Relaxed surfaces of Zr4C2O (C2/m)

Miller indices refer to the conventional cell with roughly a = 10.9 Å, b = 3.3 Å, c = 5.7 Å, beta = 100.0°. A slab's termination, or an adsorbate's site, needn't be the most stable one. Unless it was free, the lattice is the bulk crystal's, which may come from another functional.

A (31-1) slab (10 C, 5 O and 20 Zr atoms), relaxed in r2SCAN:
35
Lattice="6.6145 0 0 -3.2298 6.5562 0 0 0 24.5191" pbc="T T F"
O -0.009 0.018 7.524
C 0.038 3.281 7.495
Zr 5.056 1.725 7.631
C 3.334 3.26 7.574
Zr 1.633 1.732 7.709
Zr -1.672 4.842 7.681
Zr 1.736 4.865 7.68
O 1.665 1.649 9.916
Zr 0.033 3.326 9.866
Zr 3.311 3.341 9.936
C -1.633 4.919 9.932
C 1.699 4.925 9.914
Zr 3.376 6.521 9.938
Zr 0.015 6.49 9.977
Zr -1.648 4.993 12.232
Zr 1.711 4.998 12.173
C 3.262 0.02 12.267
C 6.584 0.02 12.252
Zr 1.65 1.603 12.287
Zr 4.905 1.598 12.347
O 3.308 3.298 12.26
Zr -0.014 0.106 14.542
Zr 3.24 0.076 14.581
C 1.634 1.677 14.587
C 4.917 1.672 14.605
Zr 3.304 3.255 14.583
O -1.664 4.948 14.603
Zr -0.032 3.271 14.653
Zr 4.88 1.732 16.839
Zr 1.673 1.754 16.838
Zr -1.632 4.865 16.81
C 3.281 3.336 16.945
Zr 1.56 4.871 16.888
O 3.24 0.023 16.995
C -0.036 3.315 17.024

A (100) slab (6 C, 3 O and 12 Zr atoms), relaxed in r2SCAN with the first 7 atoms held:
21
Lattice="3.3076 0 0 0 5.7282 0 0 0 29.6831" pbc="T T F"
O 1.654 1.044 12.861
Zr 0 2 14.259
Zr 1.654 4.937 14.295
C 1.654 2.984 15.526
C 0 0.147 15.556
Zr 1.654 1.131 16.823
Zr 0 3.922 16.787
O 0 5.674 7.788
Zr 1.654 0.897 8.771
Zr 0 3.927 8.915
C 0 1.911 10.154
C 1.654 4.811 10.193
Zr 1.654 2.833 11.408
Zr 0 0.062 11.47
O 0 2.083 18.212
Zr 0 0.242 19.641
Zr 1.654 3.051 19.624
C 1.654 1.179 20.92
C 0 4.023 20.891
Zr 1.654 4.975 22.134
Zr 0 2.137 22.16

A (101) slab (10 C, 5 O and 20 Zr atoms), relaxed in r2SCAN:
35
Lattice="3.3076 0 0 0 13.2673 0 0 0 24.3591" pbc="T T F"
C 1.654 1.709 7.534
C 1.654 8.421 7.518
O 1.654 11.7 7.54
Zr 0 3.204 7.628
Zr 0 6.906 7.599
Zr 0 0.066 7.713
Zr 0 9.998 7.815
O 0 3.367 9.807
C 0 6.664 9.848
C 0 0.079 9.909
Zr 1.654 1.672 9.893
Zr 1.654 5.082 9.89
Zr 1.654 8.248 9.88
Zr 1.654 11.788 9.92
C 1.654 5.032 12.149
Zr 0 6.609 12.134
Zr 0 3.444 12.161
O 1.654 8.321 12.18
Zr 0 10.033 12.225
C 1.654 11.61 12.21
Zr 0 13.198 12.199
Zr 1.654 4.853 14.439
Zr 1.654 1.703 14.466
C 0 3.296 14.45
Zr 1.654 8.394 14.479
C 0 9.978 14.511
Zr 1.654 11.559 14.469
O 0 0.008 14.552
Zr 0 6.644 16.544
Zr 0 3.308 16.646
Zr 0 0.17 16.731
C 1.654 1.665 16.825
O 1.654 4.942 16.819
C 1.654 8.22 16.841
Zr 0 9.735 16.761

A (201) slab (8 C, 4 O and 16 Zr atoms), relaxed in r2SCAN:
28
Lattice="3.3076 0 0 -1.6538 8.6367 0 0 0 28.2498" pbc="T T F"
Zr 1.654 4.38 7.577
C 0 5.804 7.925
Zr 1.654 7.265 8.638
O 1.654 0.288 8.816
Zr 0 1.864 9.266
C 1.654 3.467 9.622
Zr 0 4.986 10.124
Zr 0 8.428 11.092
C 0 1.329 11.452
Zr 1.654 2.855 11.83
O 0 4.483 12.351
Zr 1.654 6.122 12.837
C 0 7.667 13.248
Zr 0 0.56 13.654
Zr 0 3.931 14.596
C 1.654 5.461 15.002
Zr 0 7.006 15.412
O 0 0.008 15.899
Zr 1.654 1.636 16.42
C 0 3.163 16.798
Zr 1.654 4.7 17.158
Zr 1.654 8.142 18.126
C 1.654 1.024 18.628
Zr 0 2.628 18.984
O 1.654 4.203 19.433
Zr 0 5.863 19.612
C 1.654 7.324 20.324
Zr 1.654 0.111 20.673

A (100) slab (12 C, 6 O and 24 Zr atoms), relaxed in r2SCAN:
42
Lattice="3.3076 0 0 0 11.4563 0 0 0 31.0816" pbc="T T F"
O 0 11.403 7.788
Zr 1.654 0.897 8.779
Zr 0 3.85 8.938
Zr 1.654 6.729 8.921
Zr 0 9.661 8.902
C 0 1.938 10.141
C 1.654 4.809 10.164
C 0 7.643 10.168
C 1.654 10.564 10.193
Zr 1.654 2.861 11.419
Zr 1.654 8.59 11.436
Zr 0 0.092 11.465
Zr 0 5.768 11.454
O 1.654 1.044 12.861
O 1.654 6.77 12.863
Zr 0 2.007 14.259
Zr 1.654 4.935 14.29
Zr 0 7.724 14.257
Zr 1.654 10.666 14.296
C 1.654 2.986 15.53
C 1.654 8.709 15.523
C 0 0.15 15.558
C 0 5.873 15.551
Zr 1.654 1.135 16.825
Zr 0 3.925 16.791
Zr 1.654 6.852 16.823
Zr 0 9.649 16.785
O 0 2.089 18.218
O 0 7.815 18.221
Zr 0 0.269 19.646
Zr 1.654 3.091 19.627
Zr 1.654 8.767 19.616
Zr 0 5.998 19.662
C 1.654 1.216 20.913
C 0 4.05 20.918
C 1.654 6.921 20.94
C 0 9.752 20.889
Zr 1.654 5.009 22.143
Zr 0 2.13 22.161
Zr 1.654 10.654 22.179
Zr 0 7.962 22.303
O 1.654 8.912 23.294

A (401) slab (10 C, 5 O and 20 Zr atoms), relaxed in r2SCAN with the first 14 atoms held:
35
Lattice="3.3076 0 0 -1.6538 13.6009 0 0 0 26.7209" pbc="T T F"
Zr 1.654 9.099 11.323
C 1.654 5.026 11.659
Zr 1.654 1.072 12.015
O 0 10.529 12.232
Zr 0 6.386 12.448
C 0 2.431 12.804
Zr 1.654 11.959 13.14
Zr 1.654 3.834 13.581
C 0 13.363 13.917
Zr 0 9.408 14.273
O 0 5.265 14.489
Zr 0 1.121 14.706
C 1.654 10.767 15.062
Zr 1.654 6.695 15.398
Zr 1.654 11.684 7.614
O 1.654 7.538 7.987
C 0 12.973 8.318
Zr 0 8.809 8.52
Zr 0 0.62 9.358
C 1.654 10.286 9.369
Zr 1.654 6.372 9.708
O 1.654 2.174 9.972
Zr 0 11.621 10.233
C 0 7.699 10.524
Zr 0 3.574 10.853
Zr 0 12.234 15.865
C 0 8.103 16.199
Zr 0 4.134 16.476
O 0 0.012 16.753
Zr 1.654 9.468 16.935
C 1.654 5.482 17.339
Zr 1.654 1.527 17.399
Zr 0 6.829 18.103
C 0 2.78 18.418
Zr 1.654 4.082 19.118

A (601) slab (14 C, 7 O and 28 Zr atoms), relaxed in r2SCAN with the first 21 atoms held:
49
Lattice="3.3076 0 0 -1.6538 19 0 0 0 27.6513" pbc="T T F"
Zr 0 9.321 11.804
C 0 13.405 11.955
Zr 0 17.374 12.071
O 1.654 2.514 12.348
Zr 1.654 6.653 12.626
C 1.654 10.622 12.742
Zr 1.654 14.706 12.893
Zr 0 3.826 13.42
C 0 7.909 13.571
Zr 0 11.878 13.687
O 0 16.018 13.964
Zr 1.654 1.158 14.242
C 1.654 5.127 14.358
Zr 1.654 9.21 14.509
Zr 1.654 17.331 15.036
C 0 2.414 15.187
Zr 0 6.383 15.303
O 0 10.523 15.581
Zr 0 14.663 15.858
C 0 18.631 15.974
Zr 1.654 3.715 16.125
O 0 0.056 7.781
Zr 0 4.217 7.91
Zr 1.654 1.252 8.458
C 1.654 5.415 8.763
O 1.654 13.558 9.402
Zr 1.654 17.693 9.354
C 0 2.616 9.482
Zr 0 6.534 9.942
Zr 0 14.756 10.084
C 0 18.906 10.322
Zr 1.654 3.839 10.499
O 1.654 7.997 10.745
Zr 1.654 12.196 10.966
C 1.654 16.117 11.123
Zr 0 1.196 11.28
Zr 1.654 11.859 16.655
C 1.654 15.914 16.821
Zr 0 0.89 16.895
O 0 5.03 17.184
Zr 0 9.169 17.411
C 0 13.139 17.621
Zr 0 17.189 17.738
Zr 1.654 6.454 18.016
C 1.654 10.402 18.428
Zr 1.654 14.405 18.533
C 0 7.583 19.169
Zr 0 11.644 19.354
Zr 1.654 8.795 20.026

A (203) slab (14 C, 7 O and 28 Zr atoms), relaxed in r2SCAN:
49
Lattice="3.3076 0 0 -1.6538 18.3603 0 0 0 26.2879" pbc="T T F"
Zr 1.654 17.871 7.669
C 0 16.394 7.765
O 0 13.168 8.13
Zr 1.654 14.782 8.125
C 0 9.926 8.497
Zr 1.654 11.52 8.594
Zr 1.654 8.435 8.769
Zr 1.654 4.835 9.263
C 0 3.337 9.354
Zr 1.654 1.755 9.619
O 1.654 18.328 9.77
Zr 0 16.672 10.095
C 1.654 15.087 10.29
Zr 0 13.537 10.497
Zr 0 10.054 10.866
C 1.654 8.479 11.029
Zr 0 6.918 11.264
O 1.654 5.207 11.403
Zr 0 3.513 11.705
C 1.654 1.932 11.871
Zr 0 0.387 12.094
Zr 1.653 15.227 12.573
C 0 13.653 12.782
Zr 1.654 12.088 12.993
O 0 10.398 13.144
Zr 1.654 8.707 13.295
C 0 7.142 13.506
Zr 1.654 5.568 13.715
Zr 1.654 2.048 14.194
C 0 0.503 14.417
Zr 0 17.282 14.583
O 1.653 15.588 14.884
Zr 0 13.877 15.024
C 1.654 12.316 15.259
Zr 0 10.741 15.422
Zr 0 7.258 15.791
C 1.654 5.708 15.998
Zr 0 4.123 16.193
O 1.653 2.467 16.518
Zr 0 0.68 16.669
C 0 17.458 16.934
Zr 1.654 15.96 17.025
Zr 1.654 12.36 17.519
Zr 1.654 9.275 17.693
C 0 10.869 17.791
Zr 1.654 6.013 18.163
O 0 7.628 18.158
C 0 4.401 18.523
Zr 1.654 2.925 18.619

A (001) slab (6 C, 3 O and 12 Zr atoms), relaxed in r2SCAN:
21
Lattice="3.3076 0 0 -1.6538 5.4612 0 0 0 30.3954" pbc="T T F"
Zr 1.654 4.484 7.662
C 0 3.093 8.182
Zr 1.654 1.653 8.895
O 0 0.031 9.565
Zr 0 3.977 10.349
C 1.654 2.499 10.974
Zr 0 1.094 11.643
Zr 1.654 3.324 13.132
C 0 1.895 13.81
Zr 1.654 0.467 14.512
O 1.654 4.367 15.198
Zr 0 2.805 15.883
C 1.654 1.377 16.585
Zr 1.654 5.409 17.263
Zr 1.654 2.178 18.753
C 0 0.773 19.421
Zr 0 4.756 20.046
O 1.654 3.241 20.83
Zr 0 1.619 21.5
C 1.654 0.179 22.213
Zr 1.654 4.249 22.733

A (11-1) slab (16 C, 8 O and 32 Zr atoms), relaxed in r2SCAN:
56
Lattice="5.7061 0 0 1.6935 12.6058 0 0 0 26.2957" pbc="T T F"
O 7.158 12.544 7.77
Zr 2.665 4.261 8.245
Zr 6.431 10.682 8.282
Zr 3.831 1.08 8.389
Zr 1.728 7.462 8.4
C 1.915 2.324 8.866
C 0.917 5.459 8.856
C 5.627 8.578 8.902
C 4.603 11.747 8.899
Zr 1.069 0.335 9.524
Zr 5.78 3.456 9.65
Zr 4.756 6.61 9.63
Zr 3.814 9.716 9.651
O 4.761 1.428 10.298
O 2.764 7.74 10.328
Zr 1.786 5.731 11.005
Zr 2.79 2.559 11.063
Zr 6.519 8.857 11.081
Zr 5.464 12.036 11.058
C 1.902 0.573 11.709
C 0.931 3.715 11.747
C 5.62 6.882 11.731
C 4.634 10.013 11.754
Zr 5.762 1.748 12.421
Zr 3.76 8.047 12.426
Zr 4.821 4.858 12.482
Zr 2.81 11.158 12.487
O 3.784 2.866 13.134
O 1.787 9.159 13.162
Zr 2.762 0.868 13.809
Zr 6.457 7.167 13.814
Zr 1.811 3.978 13.87
Zr 5.515 10.277 13.875
C 0.938 2.012 14.541
C 4.64 8.31 14.548
C 5.657 5.144 14.565
C 3.67 11.453 14.587
Zr 4.759 3.168 15.215
Zr 2.781 9.466 15.232
Zr 1.801 12.595 15.238
Zr 3.786 6.294 15.291
O 2.808 4.285 15.968
O 6.516 10.597 15.998
Zr 1.758 2.31 16.645
Zr 5.497 8.569 16.646
Zr 0.816 5.415 16.666
Zr 4.503 11.69 16.772
C 0.968 0.279 17.397
C 5.65 3.448 17.393
C 4.654 6.566 17.44
C 3.656 9.701 17.43
Zr 3.844 4.563 17.896
Zr 1.741 10.945 17.907
Zr 4.847 1.343 18.014
Zr 2.907 7.764 18.051
O 5.813 12.087 18.526

A (401) slab (10 C, 5 O and 20 Zr atoms), relaxed in r2SCAN:
35
Lattice="3.3076 0 0 -1.6538 13.6009 0 0 0 26.7294" pbc="T T F"
Zr 1.654 11.968 7.61
C 0 13.345 8.336
Zr 0 9.377 8.67
O 0 5.322 9.09
Zr 0 0.981 9.214
C 1.654 10.697 9.444
Zr 1.654 6.558 9.654
Zr 0 12.053 10.307
C 0 8.05 10.508
Zr 0 4.122 10.805
O 1.654 13.577 11.114
Zr 1.654 9.396 11.332
C 1.654 5.479 11.636
Zr 1.654 1.443 12.022
Zr 0 6.87 12.455
C 0 2.834 12.776
Zr 1.654 12.487 13.18
O 1.654 8.336 13.365
Zr 1.654 4.186 13.549
C 1.654 0.237 13.953
Zr 0 9.803 14.274
Zr 0 1.629 14.707
C 1.654 11.194 15.094
Zr 1.654 7.277 15.398
O 1.654 3.095 15.615
Zr 0 12.551 15.925
C 0 8.623 16.221
Zr 0 4.62 16.422
Zr 1.654 10.115 17.076
C 1.654 5.975 17.286
Zr 1.654 2.09 17.516
O 0 11.351 17.64
Zr 0 7.295 18.059
C 0 3.328 18.393
Zr 1.654 4.705 19.12

A (11-1) slab (8 C, 4 O and 16 Zr atoms), relaxed in r2SCAN with the first 11 atoms held:
28
Lattice="5.7061 0 0 -2.0063 6.3029 0 0 0 25.6313" pbc="T T F"
Zr 2.779 2.541 11.03
Zr 1.729 5.744 10.988
C 1.9 0.577 11.727
C 0.93 3.714 11.745
Zr 0.051 1.75 12.442
Zr -0.905 4.851 12.483
O 3.789 2.861 13.148
Zr 2.777 0.872 13.812
Zr 1.821 3.972 13.854
C 0.941 2.008 14.551
C -0.029 5.145 14.569
O 3.427 6.239 7.766
Zr 2.697 4.355 8.232
Zr 3.786 1.089 8.342
C 1.89 2.3 8.861
C 0.867 5.443 8.86
Zr 1.032 0.323 9.519
Zr 0.086 3.42 9.65
O 4.746 1.419 10.266
Zr -0.924 3.161 15.228
Zr -1.905 6.298 15.285
O 2.83 4.285 15.96
Zr 1.807 2.288 16.649
Zr 0.834 5.408 16.67
C 0.983 0.275 17.437
C -0.02 3.432 17.405
Zr 3.851 4.588 17.884
Zr 4.919 1.452 18.028
